Relaxed structures: Fm-3m PtIn2(110) on C2/m Pt3Si(10-1)

3 cells of PtIn2(110) on 2 of Pt3Si(10-1), with [1-1-2] along [010]; the film is strained by +1.6% and +0.3% in the plane and −1.0% along its normal. The learned potential PET-MAD placed the film on the substrate, for up to three pairs of terminations. DFT then relaxed up to 6 Å on each side of the interface, with the rest of the substrate held and the rest of the film rigid, and the same atoms of each slab alone.

The interface (36 In, 78 Pt and 20 Si atoms), relaxed in r2SCAN+rVV10:
134
Lattice="0 7.8436 0 -11.2338 0 0 0 0 38.4" pbc="T T F"
Si -9.88 0.005 6.532
Si -4.263 0.005 6.532
Pt -7.129 3.924 6.889
Pt -1.512 3.924 6.889
Pt -5.871 1.477 7.447
Pt -0.254 1.477 7.447
Pt -8.662 1.789 7.406
Pt -3.045 1.789 7.406
Pt -8.664 6.06 7.402
Pt -3.047 6.06 7.402
Pt -5.87 6.37 7.447
Pt -0.254 6.37 7.447
Pt -10.26 3.924 8.264
Pt -4.643 3.924 8.264
Si -7.452 0 8.472
Si -1.835 0 8.472
Si -6.948 3.925 9.094
Si -1.331 3.925 9.094
Pt -9.827 0.005 9.361
Pt -4.21 0.005 9.361
Pt -8.606 2.501 10.126
Pt -2.989 2.501 10.126
Pt -8.605 5.349 10.124
Pt -2.988 5.349 10.124
Pt -5.776 2.131 10.17
Pt -0.159 2.131 10.17
Pt -5.775 5.72 10.169
Pt -0.158 5.72 10.169
Pt -7.4 0.003 10.848
Pt -1.783 0.003 10.848
Si -10.186 3.926 11.256
Si -4.569 3.926 11.256
Si -9.782 0 11.693
Si -4.165 0 11.693
Pt -6.981 3.922 12.04
Pt -1.364 3.922 12.04
Pt -5.751 1.44 12.819
Pt -0.134 1.44 12.819
Pt -8.559 1.778 12.819
Pt -2.943 1.778 12.819
Pt -8.559 6.065 12.819
Pt -2.943 6.065 12.819
Pt -5.751 6.404 12.819
Pt -0.134 6.404 12.819
Pt -10.139 3.922 13.599
Pt -4.521 3.922 13.599
Si -7.35 7.843 13.922
Si -1.727 7.843 13.92
Si -1.292 3.911 14.394
Si -6.939 3.953 14.386
Pt -4.116 0 14.751
Pt -9.711 7.839 14.773
Pt -5.71 2.131 15.461
Pt -0.079 2.108 15.491
Pt -8.519 2.51 15.492
Pt -2.905 2.481 15.485
Pt -2.919 5.36 15.496
Pt -5.715 5.723 15.478
Pt -0.088 5.713 15.454
Pt -8.534 5.36 15.586
Pt -1.66 -0.001 16.265
Pt -7.274 7.835 16.278
Si -10.127 3.903 16.634
Si -4.507 3.913 16.572
Si -9.561 7.803 17.149
Si -4.003 7.824 17.114
Pt -6.821 3.932 17.328
Pt -1.25 3.933 17.253
Pt -5.581 1.454 18.1
Pt -11.209 6.408 18.125
Pt -2.744 1.833 18.19
Pt -8.413 1.871 18.179
Pt -2.82 5.992 18.17
Pt -5.644 6.379 18.202
Pt -11.173 1.393 18.255
Pt -8.463 5.942 18.456
Pt -4.373 3.896 18.909
Pt -10.365 3.901 18.971
Si -7.3 0.009 19.088
Si -1.639 7.842 19.074
In -1.772 4.019 20.152
In -6.796 4.126 20.151
In -9.496 1.68 20.628
In -3.642 1.584 20.727
Pt -6.367 1.392 20.767
In -10.701 6.503 20.793
In -5.109 6.662 20.819
Pt -2.376 6.686 20.927
Pt -9.174 4.325 21.255
Pt -2.499 2.978 22.758
Pt -10.115 0.368 22.892
In -5.412 2.863 22.936
In -10.985 3.064 22.893
Pt -6.38 5.42 22.875
In -7.307 0.287 22.962
In -1.614 0.373 22.978
In -3.554 5.46 23.079
In -9.033 5.773 23.394
In -3.548 1.656 25.136
In -9.175 1.619 25.184
Pt -6.348 1.585 25.202
In -7.281 4.16 25.224
In -1.668 4.223 25.174
In -5.439 6.812 25.156
In -11.119 6.883 25.227
Pt -2.647 6.883 25.217
Pt -10.145 4.227 25.262
Pt -10.106 0.306 27.434
In -7.314 0.298 27.433
In -1.666 0.315 27.433
In -11.059 2.912 27.433
In -5.411 2.929 27.433
Pt -2.617 2.921 27.434
In -9.155 5.544 27.433
Pt -6.362 5.536 27.434
In -3.57 5.527 27.433
In -9.146 1.635 29.64
In -3.579 1.595 29.64
In -7.323 4.209 29.64
In -1.656 4.25 29.64
In -11.068 6.824 29.64
In -5.401 6.864 29.64
Pt -6.363 1.615 29.691
Pt -10.107 4.229 29.691
Pt -2.618 6.844 29.691
Pt -10.104 0.307 31.784
Pt -2.614 2.922 31.784
Pt -6.359 5.537 31.784
In -7.353 0.251 31.89
In -1.624 0.364 31.888
In -11.098 2.865 31.89
In -5.369 2.978 31.888
In -3.608 5.48 31.89
In -9.113 5.593 31.888

The strained slab of Fm-3m PtIn2(110) alone (36 In and 18 Pt atoms), relaxed in r2SCAN+rVV10:
54
Lattice="0 7.8436 0 -11.2338 0 0 0 0 25.6" pbc="T T F"
In -3.62 1.534 7.229
In -9.137 1.636 7.232
In -7.365 4.149 7.229
In -1.651 4.248 7.229
In -11.111 6.762 7.231
In -5.394 6.864 7.23
Pt -6.379 1.585 7.363
Pt -10.125 4.199 7.363
Pt -2.635 6.813 7.364
Pt -10.125 0.277 9.416
Pt -2.636 2.892 9.417
Pt -6.38 5.506 9.416
In -7.345 0.256 9.495
In -1.67 0.298 9.495
In -11.09 2.871 9.495
In -5.415 2.913 9.495
In -9.159 5.527 9.495
In -3.601 5.485 9.495
In -9.155 1.598 11.682
Pt -6.38 1.583 11.706
In -3.605 1.57 11.682
Pt -10.125 4.199 11.706
In -7.35 4.185 11.682
In -1.666 4.212 11.683
In -11.094 6.8 11.682
In -5.41 6.826 11.682
Pt -2.636 6.813 11.706
Pt -10.124 0.276 13.909
In -7.332 0.267 13.909
In -1.684 0.284 13.909
In -11.077 2.882 13.909
In -5.429 2.899 13.909
Pt -2.635 2.891 13.909
In -9.173 5.513 13.909
Pt -6.379 5.505 13.909
In -3.587 5.496 13.909
In -9.164 1.605 16.116
In -3.597 1.564 16.116
In -7.341 4.179 16.116
In -1.674 4.219 16.116
In -11.086 6.793 16.116
In -5.419 6.834 16.116
Pt -6.38 1.584 16.167
Pt -10.125 4.199 16.167
Pt -2.636 6.813 16.167
Pt -10.121 0.277 18.26
Pt -2.632 2.891 18.26
Pt -6.377 5.506 18.26
In -7.371 0.22 18.365
In -1.642 0.333 18.363
In -11.115 2.835 18.365
In -5.386 2.948 18.363
In -3.626 5.449 18.365
In -9.131 5.562 18.363
